Relaxed structures from a DFT study of a Si vacancy near the interface of SiO2 on Si(001) under 1.5% biaxial tension

They can include metastable forms and reference structures, such as a clean host or a free molecule. Learned potentials proposed many of the starting structures, and made any amorphous part.

A periodic cell (H12O138Si265, charge +2), relaxed in HSE06:
415
Lattice="11.0519 11.0519 0 -11.0519 11.0519 0 0.5807 0.1501 29.684" pbc="T T T"
O -8.189 8.307 0.202
O 2.86 8.305 0.186
O -2.602 2.735 0.298
O -2.599 13.788 0.295
Si 1.704 7.202 0.627
Si 3.983 9.437 0.648
Si -6.584 15.232 0.646
Si 1.704 18.258 0.638
Si -1.744 9.243 0.735
Si -7.066 9.44 0.658
Si -9.733 12.325 0.727
Si 1.317 12.318 0.719
Si 4.463 15.237 0.666
Si -1.75 20.297 0.737
Si -3.458 7.493 0.792
Si -3.691 12.647 0.787
Si 7.355 12.647 0.787
Si -3.458 18.543 0.785
Si -1.479 3.807 0.869
Si -1.48 14.859 0.876
Si 2.886 5.501 1.863
Si -5.376 8.321 1.943
Si 5.675 8.32 1.931
Si 2.881 16.558 1.876
Si -2.603 5.587 1.979
Si 0.098 8.32 1.967
Si -8.193 11.055 1.992
Si 2.861 11.053 1.985
Si -2.604 16.641 1.978
Si 0.092 19.375 1.969
Si -2.618 11.002 2.078
Si 8.425 11.001 2.078
Si -5.295 13.858 2.051
Si 5.752 13.854 2.057
Si 0.064 2.636 2.171
Si 0.066 13.685 2.168
Si 1.521 4.135 3.296
Si -6.752 6.864 3.264
Si 4.305 6.864 3.253
Si -9.583 9.69 3.347
Si 1.474 9.691 3.345
Si -6.76 12.445 3.305
Si 4.288 12.438 3.308
Si 1.516 15.184 3.3
Si -3.976 4.215 3.385
Si -1.184 6.878 3.356
Si -4.092 9.705 3.38
Si 6.953 9.7 3.378
Si -3.974 15.27 3.384
Si -1.188 17.929 3.357
Si -1.265 12.326 3.493
Si 9.782 12.322 3.49
Si 2.904 8.263 4.612
Si 2.894 19.315 4.616
Si -2.635 2.759 4.715
Si -5.412 5.533 4.702
Si 0.174 5.499 4.696
Si -2.641 8.28 4.652
Si -5.428 11.084 4.721
Si 5.62 11.075 4.723
Si -8.149 13.818 4.656
Si -2.629 13.82 4.716
Si 2.897 13.812 4.658
Si 0.168 16.549 4.698
Si -5.406 16.595 4.698
Si -2.647 19.328 4.652
Si 0.146 11.001 4.787
Si 0.135 22.047 4.787
Si -1.224 4.12 6.031
Si -4.019 6.915 6.021
Si 1.55 6.897 6.011
Si 4.247 9.649 6.014
Si -6.808 9.655 6.003
Si -9.528 12.432 6.03
Si 1.526 12.435 6.047
Si -4.027 12.455 6.049
Si -6.776 15.196 6.022
Si -1.224 15.177 6.045
Si 4.267 15.18 6.027
Si 1.54 17.944 6.016
Si -4.013 17.965 6.034
Si -1.272 9.629 6.057
Si 7.02 12.443 6.051
Si -1.282 20.671 6.061
Si -2.638 5.502 7.337
Si 0.139 2.739 7.386
Si 2.909 5.523 7.38
Si -5.409 8.299 7.361
Si 0.139 8.253 7.358
Si 5.647 8.292 7.376
Si -8.171 11.035 7.362
Si 2.887 11.03 7.375
Si 8.399 11.035 7.386
Si -2.637 11.055 7.379
Si -5.399 13.83 7.38
Si 0.142 13.803 7.403
Si 5.637 13.801 7.385
Si -2.626 16.563 7.364
Si 2.901 16.567 7.379
Si 0.123 19.294 7.368
Si 1.525 4.125 8.707
Si -1.257 6.875 8.669
Si 4.287 6.901 8.74
Si 1.499 9.649 8.711
Si -4.037 9.687 8.708
Si 7.015 9.664 8.742
Si -6.785 12.431 8.68
Si -1.256 12.426 8.745
Si 4.272 12.398 8.72
Si 9.79 12.412 8.726
Si -4.002 15.193 8.725
Si 1.529 15.184 8.733
Si 7.03 15.188 8.697
Si -1.245 17.92 8.723
Si 4.281 17.957 8.718
Si 1.492 20.697 8.694
Si 0.105 5.489 10.006
Si -2.644 8.259 9.991
Si -5.416 11.094 10.041
Si -8.134 13.801 10.047
Si -2.648 19.3 10.049
Si 2.881 8.282 10.076
Si 0.136 11.028 10.064
Si 5.621 11.027 10.102
Si -2.638 13.821 10.099
Si 2.927 13.798 10.06
Si 8.373 13.788 10.052
Si -5.367 16.572 10.08
Si 0.143 16.556 10.074
Si 5.672 16.57 10.052
Si 2.878 19.339 10.05
Si 0.118 22.06 10.051
Si -1.295 4.145 11.349
Si 1.471 6.856 11.347
Si -1.299 9.632 11.34
Si -4.007 6.918 11.38
Si 9.776 9.62 11.383
Si -6.789 9.704 11.355
Si -9.52 12.4 11.352
Si 1.555 12.406 11.384
Si 6.978 12.437 11.435
Si -4.079 12.469 11.434
Si -6.743 15.175 11.408
Si -1.223 15.189 11.437
Si 4.313 15.184 11.407
Si 1.53 17.935 11.411
Si 4.254 9.636 11.476
Si -3.988 17.926 11.452
Si 0.084 2.712 12.599
Si -2.653 5.51 12.741
Si 2.869 5.483 12.679
Si 0.057 8.206 12.662
Si -5.396 8.342 12.666
Si -2.711 10.995 12.658
Si 8.328 10.961 12.687
Si -8.15 11.056 12.749
Si 0.198 13.783 12.709
Si 2.957 16.569 12.742
Si 0.099 19.288 12.731
Si 5.639 8.205 12.808
Si 2.907 11.074 12.817
Si 5.643 13.844 12.847
Si -2.576 16.579 12.817
Si -5.393 13.888 12.881
Si 1.476 4.061 13.94
Si 1.393 9.611 13.947
Si -1.26 12.34 13.872
Si 9.738 12.381 13.89
Si 4.345 18.032 14.025
Si 1.508 20.659 14.011
Si -1.317 6.918 14.105
Si 4.142 6.858 14.111
Si 6.995 9.616 14.135
Si -4.072 9.675 14.083
Si 1.598 15.156 14.066
Si -6.747 12.4 14.183
Si 4.274 12.469 14.246
Si -3.879 15.211 14.235
Si 7.057 15.262 14.183
Si -1.2 17.944 14.198
Si -0.024 10.91 15.24
Si 11.142 11.038 15.205
Si 2.528 2.441 15.335
Si 0.098 5.385 15.303
O 4.728 5.912 15.34
Si 2.85 8.386 15.32
Si -2.443 13.707 15.317
Si 8.498 13.748 15.346
Si 0.258 16.51 15.435
Si 2.897 19.331 15.363
Si -5.226 5.832 15.476
Si -2.708 8.313 15.467
Si 8.463 8.341 15.502
Si 5.688 11.046 15.52
Si -5.36 11.065 15.545
Si 3.09 14.064 15.592
O 1.176 1.255 15.798
O 1.054 11.91 15.954
Si -4.923 16.44 16.016
Si 1.37 6.974 16.408
Si -0.736 14.727 16.586
Si -0.885 3.748 16.651
Si -6.947 9.749 16.712
Si 4.136 9.727 16.743
Si -1.568 9.907 16.711
Si 9.624 9.974 16.74
Si 7.404 12.208 16.75
Si -3.621 12.26 16.731
Si 4.27 15.741 16.687
Si 1.851 17.702 16.722
O 2.358 2.88 16.948
Si -4.064 7.217 17.055
Si 0.854 13.074 17.067
O 2.372 13.657 17.057
Si 0.836 2.261 17.166
Si 7.179 7.218 17.165
O -2.597 11.076 17.22
O 8.538 11.11 17.239
O -5.272 15.346 17.191
O 3.07 16.732 17.242
H -7.878 10.683 17.413
H 3.23 10.616 17.52
O 0.862 7.37 17.866
H -1.203 15.107 17.933
O 5.099 15.088 17.927
H -1.276 4.215 17.988
O 6.895 13.114 18.004
O -4.016 13.175 18.029
O 1.135 18.406 18.003
O -0.814 20.223 18.023
O -1.04 9.145 18.063
Si 5.547 8.596 18.195
Si -5.546 8.669 18.193
O 0.461 1.272 18.365
O 0.341 12.312 18.391
Si -4.483 14.671 18.452
O -3.43 4.543 18.697
Si 6.403 14.508 18.674
O -1.448 6.579 18.807
Si -0.424 7.835 18.778
O -3.236 15.65 18.849
O -1.232 17.665 18.839
Si -0.186 18.911 18.774
Si -3.027 6.113 18.954
O 6.087 9.94 18.989
O -4.887 9.96 18.977
Si -2.799 17.228 19.038
O 4.929 7.596 19.338
O -6.123 7.671 19.36
O -5.482 14.499 19.693
Si 0.101 1.278 19.971
Si 0.08 12.321 19.983
O 0.159 8.285 20.204
O 5.938 14.186 20.164
O 0.262 19.418 20.236
O -6.133 11.968 20.298
O 9.555 12.226 20.255
O -1.513 12.261 20.326
Si -5.242 10.626 20.422
O 0.684 2.688 20.464
O -3.309 6.386 20.53
Si 5.821 10.524 20.489
O 0.755 13.676 20.514
O 0.721 10.937 20.561
O -10.27 10.999 20.595
O 4.857 11.814 20.562
O -3.102 17.561 20.6
Si -6.242 13.526 20.744
O -7.788 13.948 20.756
O 3.355 13.948 20.789
Si 4.729 7.775 20.947
Si -6.368 7.896 20.956
O 7.259 10.973 21.04
Si 4.835 13.373 21.017
O 1.742 5.049 21.08
O -3.845 11.056 21.087
O 1.798 16.07 21.12
O -6.071 9.479 21.241
Si 0.049 9.594 21.175
Si 0.131 20.692 21.224
Si 1.846 3.428 21.321
O 3.194 7.368 21.254
O 5.097 9.318 21.309
Si 1.91 14.444 21.345
O 3.172 18.458 21.262
O -1.535 9.865 21.376
Si -2.291 11.298 21.388
Si 8.786 11.308 21.377
O 9.604 9.917 21.461
O 5.694 6.806 21.794
O -5.389 6.995 21.864
Si -3.965 6.248 22.016
Si 2.433 6.17 22.037
Si 2.459 17.229 22.049
Si -3.854 17.311 22.02
O -5.565 13.721 22.195
O -3.877 15.741 22.431
O -4.091 4.688 22.455
O 5.329 13.584 22.539
O 0.771 9.272 22.567
O 0.852 20.363 22.617
O 1.555 2.987 22.836
O 3.549 5.331 22.843
O -2.152 11.966 22.836
O 8.835 12.081 22.778
O 1.647 14 22.865
O 3.601 16.439 22.878
O 1.386 6.792 23.086
O 1.393 17.843 23.09
O -3.136 7.036 23.155
Si -4.704 14.598 23.244
O -3.17 18.156 23.211
Si 6.269 14.595 23.39
H 1.999 3.412 23.575
H 2.051 14.471 23.6
Si 0.706 8.123 23.702
Si 0.737 19.181 23.719
O -0.813 7.783 24.048
O -0.8 18.869 24.026
O -3.767 13.591 24.089
Si 8.223 12.315 24.25
O 7.321 13.665 24.194
Si -2.838 12.272 24.256
O -5.675 15.339 24.307
Si 4.027 5.161 24.366
Si 3.996 16.251 24.422
Si -2.274 7.32 24.497
O 5.35 15.383 24.46
Si -2.251 18.415 24.52
O -3.71 10.963 24.703
O 7.365 10.986 24.677
O 2.808 4.324 25.046
O 4.265 6.613 25.021
O 1.449 8.634 25.023
O 2.753 15.406 25.044
O 4.199 17.695 25.097
O 1.463 19.646 25.067
O 9.487 12.58 25.223
O -2.163 5.923 25.322
O -1.616 12.596 25.263
O -2.13 17.011 25.332
O -2.895 8.524 25.403
O 8.199 8.57 25.435
O 5.66 8.889 25.44
O -5.422 8.892 25.477
H -8.141 10.628 25.507
H 2.922 10.641 25.502
Si -4.006 9.684 25.674
Si 7.059 9.711 25.659
O 0.825 2.747 25.873
O 0.809 13.795 25.881
Si 4.733 7.723 26.113
Si 2.264 9.491 26.131
Si -6.338 7.737 26.177
Si -8.792 9.486 26.16
Si -0.672 2.275 26.342
Si 2.103 3.63 26.33
Si 2.077 14.693 26.333
Si -0.687 13.33 26.359
O -1.463 3.656 26.718
O 3.417 8.471 26.708
O -1.456 14.726 26.732
Si -1.891 5.23 26.761
O -7.639 8.498 26.786
Si -1.886 16.299 26.767
O -7.823 13.749 27.012
O 3.222 13.779 27.009
O 7.005 10.37 27.143
O -5.596 15.223 27.12
O 5.569 6.867 27.224
O -4.028 10.334 27.166
O 5.46 15.234 27.162
O 1.668 4.814 27.325
O -5.477 6.877 27.265
O 1.228 10.061 27.253
O 1.645 15.875 27.331
O 1.216 21.122 27.263
O -0.441 1.155 27.508
O -0.676 6.067 27.464
O -0.441 12.199 27.512
O -5.604 12.51 27.485
O 5.422 12.526 27.503
O -0.689 17.139 27.497
O -3.274 5.367 27.587
O -3.284 16.419 27.566
Si -6.375 13.915 27.709
Si 4.66 13.935 27.728
Si -4.874 16.524 27.799
Si 6.189 16.531 27.832
Si 0.23 10.892 28.231
Si 11.274 10.904 28.238
Si -4.805 11.292 28.217
Si 6.232 11.307 28.215
Si 0.627 5.567 28.297
Si 0.62 16.631 28.314
O -0.883 9.872 28.849
O 10.159 9.886 28.855
O 1.452 6.763 29.012
H -3.169 7.389 29.047
O -5.845 10.355 29.039
O 5.202 10.352 29.028
O 1.455 17.823 29.021
H -3.167 18.435 29.04
O -3.725 12.007 29.181
O 7.317 12.011 29.18
O -6.568 14.247 29.284
O 4.455 14.265 29.302
H 2.488 2.342 29.436
O 0.066 4.491 29.354
H 2.475 13.383 29.419
O 0.071 15.549 29.37
O -5.158 16.451 29.4
O 5.91 16.452 29.434
O -10.036 11.395 29.555
O 1.021 11.377 29.552

A periodic cell (H12O138Si265, charge +1, net moment 1 μB), relaxed in HSE06:
415
Lattice="11.0519 11.0519 0 -11.0519 11.0519 0 0.5807 0.1501 29.684" pbc="T T T"
O -8.188 8.31 0.195
O 2.859 8.307 0.185
O -2.603 2.737 0.296
O -2.598 13.788 0.294
Si 1.703 7.204 0.628
Si 3.983 9.439 0.648
Si 1.706 18.26 0.635
Si -1.743 9.243 0.735
Si -7.066 9.443 0.655
Si -9.733 12.327 0.724
Si 1.317 12.323 0.722
Si -6.582 15.23 0.652
Si 4.464 15.239 0.662
Si -1.748 20.299 0.736
Si -3.457 7.494 0.791
Si -3.689 12.646 0.786
Si 7.355 12.65 0.789
Si -3.457 18.545 0.785
Si -1.482 3.81 0.872
Si -1.479 14.86 0.876
Si 2.885 5.502 1.862
Si -5.376 8.323 1.94
Si 5.675 8.322 1.932
Si 2.884 16.561 1.872
Si -2.604 5.589 1.981
Si 0.098 8.32 1.968
Si -8.193 11.057 1.989
Si 2.861 11.055 1.985
Si -2.604 16.642 1.977
Si 0.095 19.377 1.967
Si -2.618 11.002 2.078
Si 8.427 11.003 2.077
Si -5.293 13.856 2.053
Si 5.752 13.857 2.056
Si 0.062 2.637 2.169
Si 0.067 13.689 2.171
Si 1.521 4.135 3.296
Si -6.751 6.866 3.262
Si 4.304 6.865 3.253
Si -9.582 9.692 3.345
Si 1.474 9.691 3.344
Si -6.761 12.444 3.306
Si 4.29 12.441 3.307
Si 1.52 15.189 3.299
Si -3.976 4.216 3.387
Si -1.184 6.878 3.357
Si -4.093 9.706 3.38
Si 6.955 9.703 3.377
Si -3.973 15.27 3.384
Si -1.186 17.932 3.355
Si -1.264 12.326 3.493
Si 9.783 12.324 3.49
Si 2.903 8.264 4.611
Si 2.896 19.318 4.616
Si -2.633 2.761 4.716
Si -5.412 5.536 4.701
Si 0.174 5.499 4.697
Si -2.643 8.279 4.652
Si -5.429 11.083 4.721
Si 5.622 11.079 4.722
Si -8.15 13.818 4.657
Si -2.629 13.82 4.715
Si 2.901 13.817 4.656
Si -5.406 16.595 4.697
Si 0.171 16.554 4.697
Si -2.645 19.331 4.65
Si 0.145 11 4.786
Si 0.137 22.049 4.787
Si -1.222 4.12 6.035
Si -4.019 6.915 6.023
Si 1.549 6.896 6.012
Si -6.809 9.656 6.006
Si 4.249 9.651 6.009
Si -9.528 12.433 6.032
Si 1.528 12.438 6.037
Si -4.029 12.455 6.049
Si -6.777 15.196 6.022
Si -1.222 15.179 6.039
Si 4.271 15.184 6.03
Si 1.541 17.948 6.017
Si -4.012 17.967 6.029
Si -1.274 9.627 6.057
Si 7.023 12.445 6.054
Si -1.28 20.673 6.061
Si -2.636 5.502 7.34
Si 0.141 2.739 7.391
Si 2.908 5.522 7.382
Si 0.136 8.25 7.358
Si -5.41 8.298 7.361
Si 5.648 8.294 7.37
Si -8.171 11.036 7.366
Si 2.888 11.037 7.366
Si 8.404 11.039 7.389
Si -2.642 11.052 7.378
Si -5.402 13.829 7.38
Si 0.145 13.802 7.392
Si 5.645 13.807 7.389
Si -2.624 16.564 7.357
Si 2.903 16.571 7.38
Si 0.126 19.299 7.37
Si 1.528 4.123 8.714
Si -1.255 6.87 8.676
Si 4.288 6.905 8.732
Si -4.043 9.685 8.711
Si 1.498 9.658 8.696
Si 7.016 9.664 8.737
Si -6.787 12.433 8.686
Si -1.254 12.427 8.732
Si 4.274 12.403 8.714
Si 9.796 12.412 8.734
Si -4.001 15.196 8.716
Si 1.528 15.182 8.725
Si 7.041 15.187 8.709
Si -1.245 17.92 8.717
Si 4.28 17.961 8.723
Si 1.493 20.702 8.702
Si 0.107 5.484 10.017
Si -2.647 8.257 9.991
Si -5.425 11.088 10.047
Si -2.647 19.299 10.043
Si 2.88 8.296 10.055
Si 0.133 11.03 10.055
Si 5.624 11.035 10.093
Si -8.134 13.799 10.061
Si -2.635 13.818 10.083
Si 2.927 13.801 10.055
Si 8.391 13.792 10.071
Si 0.141 16.549 10.064
Si -5.367 16.572 10.07
Si 5.674 16.572 10.055
Si 2.88 19.344 10.059
Si 0.125 22.068 10.066
Si 1.478 6.875 11.327
Si -1.301 9.634 11.334
Si -1.263 4.128 11.389
Si -4.005 6.916 11.387
Si 9.777 9.613 11.379
Si -6.808 9.72 11.381
Si -9.513 12.401 11.38
Si 1.55 12.41 11.374
Si 6.985 12.432 11.435
Si -4.073 12.471 11.413
Si -6.736 15.182 11.406
Si -1.23 15.187 11.427
Si 4.315 15.183 11.406
Si -3.99 17.927 11.442
Si 1.527 17.923 11.4
Si 4.25 9.647 11.457
Si -2.716 10.997 12.648
Si 0.123 2.705 12.669
Si -2.647 5.504 12.745
Si 2.871 5.512 12.655
Si 0.056 8.208 12.651
Si -5.401 8.345 12.664
Si 8.338 10.96 12.687
Si 0.192 13.784 12.702
Si 2.958 16.568 12.738
Si 0.096 19.267 12.717
Si 5.634 8.219 12.781
Si -8.159 11.07 12.802
Si 2.901 11.079 12.804
Si 5.648 13.842 12.843
Si -2.587 16.57 12.811
Si -5.386 13.869 12.862
Si 1.387 9.619 13.933
Si -1.269 12.343 13.865
Si 9.755 12.346 13.916
Si 1.542 4.101 13.968
Si 4.343 18.033 14.027
Si 1.474 20.637 14.009
Si -1.315 6.923 14.102
Si 4.144 6.886 14.088
Si 6.985 9.612 14.118
Si -4.087 9.69 14.08
Si 1.595 15.156 14.059
Si -6.781 12.479 14.203
Si 4.27 12.468 14.234
Si -3.896 15.201 14.224
Si 7.066 15.248 14.188
Si -1.214 17.932 14.186
Si -0.034 10.91 15.229
Si 0.097 5.384 15.288
O 4.756 5.987 15.336
Si 2.836 8.391 15.304
Si 11.087 10.941 15.261
Si -2.455 13.706 15.312
Si 8.514 13.734 15.343
Si 0.254 16.509 15.426
Si 2.889 19.333 15.358
Si 3.069 3.07 15.452
Si -5.224 5.825 15.466
Si -2.717 8.319 15.451
Si 8.407 8.291 15.489
Si 5.68 11.043 15.504
Si -5.382 11.1 15.519
Si 3.088 14.064 15.584
O 1.046 11.908 15.948
O 1.088 0.94 15.966
Si -4.934 16.429 16.013
Si 1.361 6.968 16.39
Si -0.805 3.673 16.605
Si -0.744 14.726 16.574
Si 4.132 9.719 16.728
Si -6.946 9.759 16.698
Si -1.578 9.905 16.701
Si 9.551 9.9 16.724
Si 7.399 12.195 16.736
Si -3.635 12.253 16.722
Si 4.27 15.741 16.682
Si 1.849 17.702 16.717
O 2.397 2.813 16.96
Si -4.058 7.211 17.043
O 2.368 13.655 17.047
Si 0.907 2.123 17.054
Si 0.847 13.075 17.056
Si 7.161 7.183 17.17
O -2.601 11.076 17.216
O 8.488 11.062 17.235
O -5.296 15.337 17.192
O 3.064 16.724 17.24
H -7.867 10.666 17.44
H 3.237 10.606 17.521
H -1.195 4.14 17.948
O 0.876 7.381 17.855
H -1.208 15.103 17.923
O 5.102 15.089 17.922
O 6.877 13.096 17.992
O -4.031 13.165 18.026
O 1.118 18.393 17.998
O -0.887 20.164 18.024
O -1.045 9.139 18.052
Si 5.535 8.579 18.186
Si -5.542 8.669 18.17
O 0.469 1.381 18.418
O 0.34 12.315 18.386
Si -4.505 14.658 18.449
O -3.414 4.522 18.671
Si 6.409 14.498 18.656
O -1.434 6.566 18.788
Si -0.419 7.829 18.759
Si -0.209 18.883 18.771
Si -3.011 6.093 18.928
O -3.257 15.63 18.859
O -1.23 17.615 18.855
O 6.075 9.921 18.987
O -4.886 9.957 18.971
Si -2.805 17.205 19.039
O 4.902 7.591 19.335
O -6.122 7.673 19.343
O -5.506 14.486 19.69
Si 0.083 1.304 19.985
Si 0.082 12.317 19.976
O 0.156 8.278 20.191
O 5.947 14.185 20.152
O 0.246 19.408 20.227
O -6.141 11.958 20.306
O 9.53 12.223 20.25
O -1.51 12.261 20.325
Si -5.242 10.62 20.414
O -3.297 6.362 20.509
Si 5.808 10.516 20.48
O 4.851 11.813 20.546
O 0.761 13.668 20.514
O 0.627 2.679 20.604
O 0.719 10.93 20.552
O -10.297 11 20.586
O -3.109 17.553 20.6
Si -6.266 13.516 20.743
O -7.814 13.928 20.761
O 3.363 13.953 20.783
Si 4.712 7.774 20.943
Si -6.359 7.889 20.938
O 7.242 10.963 21.045
Si 4.842 13.372 21.001
O 1.734 5.034 21.127
O -3.846 11.058 21.082
O 1.797 16.066 21.117
O -6.061 9.469 21.238
Si 0.046 9.585 21.159
Si 0.113 20.692 21.204
O 3.182 7.361 21.264
O 5.074 9.318 21.305
Si 1.917 14.44 21.338
O 3.182 18.451 21.253
Si 1.838 3.411 21.375
O -1.538 9.858 21.364
Si -2.29 11.292 21.38
Si 8.772 11.3 21.366
O 9.585 9.905 21.456
O 5.686 6.81 21.79
O -5.377 6.986 21.844
Si -3.953 6.238 21.993
Si 2.463 17.228 22.04
Si -3.865 17.309 22.015
Si 2.432 6.164 22.059
O -5.588 13.724 22.195
O -3.889 15.738 22.427
O -4.085 4.684 22.451
O 5.338 13.577 22.526
O 0.767 9.265 22.554
O 0.838 20.361 22.6
O -2.145 11.949 22.834
O 8.826 12.068 22.773
O 1.624 2.985 22.908
O 3.562 5.339 22.862
O 1.658 13.994 22.86
O 3.603 16.437 22.871
O 1.396 6.793 23.116
O -3.119 7.029 23.132
O 1.399 17.845 23.082
Si -4.713 14.593 23.237
O -3.185 18.15 23.214
Si 6.273 14.589 23.379
H 2.08 3.437 23.622
H 2.057 14.47 23.594
Si 0.708 8.132 23.704
Si 0.73 19.181 23.701
O -0.804 18.856 24.014
O -0.809 7.791 24.059
O -3.768 13.582 24.071
Si -2.837 12.267 24.246
Si 8.226 12.314 24.244
O 7.322 13.664 24.192
O -5.666 15.332 24.319
Si 4.043 5.164 24.381
Si 3.999 16.247 24.414
Si -2.274 7.317 24.483
O 5.348 15.372 24.45
Si -2.255 18.412 24.513
O -3.712 10.962 24.702
O 7.367 10.989 24.688
O 4.285 6.616 25.034
O 1.45 8.666 25.018
O 2.752 15.408 25.041
O 2.824 4.336 25.071
O 4.206 17.69 25.089
O 1.451 19.65 25.054
O 9.494 12.585 25.213
O -2.164 5.921 25.312
O -1.618 12.599 25.257
O -2.134 17.011 25.331
O -2.908 8.517 25.389
O 8.203 8.57 25.432
O -5.43 8.896 25.476
O 5.664 8.896 25.455
H -8.144 10.625 25.498
H 2.938 10.655 25.521
Si -4.01 9.682 25.669
Si 7.066 9.713 25.664
O 0.829 2.754 25.884
O 0.809 13.794 25.879
Si 4.739 7.728 26.125
Si -8.8 9.484 26.148
Si 2.27 9.502 26.135
Si -6.344 7.735 26.17
Si -0.671 2.278 26.338
Si 2.108 3.632 26.343
Si 2.078 14.693 26.329
Si -0.689 13.331 26.354
O -1.466 3.656 26.714
O 3.415 8.472 26.71
O -1.457 14.726 26.729
Si -1.891 5.231 26.752
O -7.65 8.491 26.774
Si -1.887 16.3 26.766
O -7.82 13.745 27.021
O 3.225 13.779 27.004
O -5.599 15.229 27.125
O 5.571 6.875 27.241
O -4.027 10.33 27.162
O 7.015 10.37 27.151
O 5.464 15.234 27.156
O 1.674 4.814 27.341
O -5.482 6.877 27.262
O 1.234 10.069 27.258
O 1.645 15.872 27.329
O 1.211 21.122 27.253
O -0.446 1.154 27.502
O -0.672 6.067 27.453
O -0.444 12.199 27.507
O -5.595 12.513 27.482
O 5.424 12.525 27.5
O -0.688 17.138 27.494
O -3.273 5.373 27.578
O -3.283 16.42 27.568
Si -6.37 13.916 27.713
Si 4.663 13.935 27.723
Si -4.873 16.527 27.807
Si 6.189 16.532 27.827
Si 0.229 10.896 28.233
Si 11.274 10.905 28.232
Si -4.801 11.292 28.214
Si 6.235 11.307 28.216
Si 0.625 5.572 28.299
Si 0.621 16.63 28.312
O -0.882 9.873 28.848
O 10.161 9.888 28.853
O 1.446 6.771 29.012
H -3.166 7.388 29.046
O -5.845 10.358 29.034
O 5.202 10.352 29.026
O 1.457 17.822 29.017
H -3.166 18.439 29.04
O -3.719 12.004 29.178
O 7.315 12.015 29.182
O -6.561 14.243 29.288
O 4.457 14.267 29.297
H 2.488 2.348 29.436
O 0.058 4.499 29.355
H 2.476 13.386 29.42
O 0.071 15.549 29.368
O -5.152 16.448 29.408
O 5.913 16.452 29.428
O -10.031 11.399 29.543
O 1.015 11.388 29.553
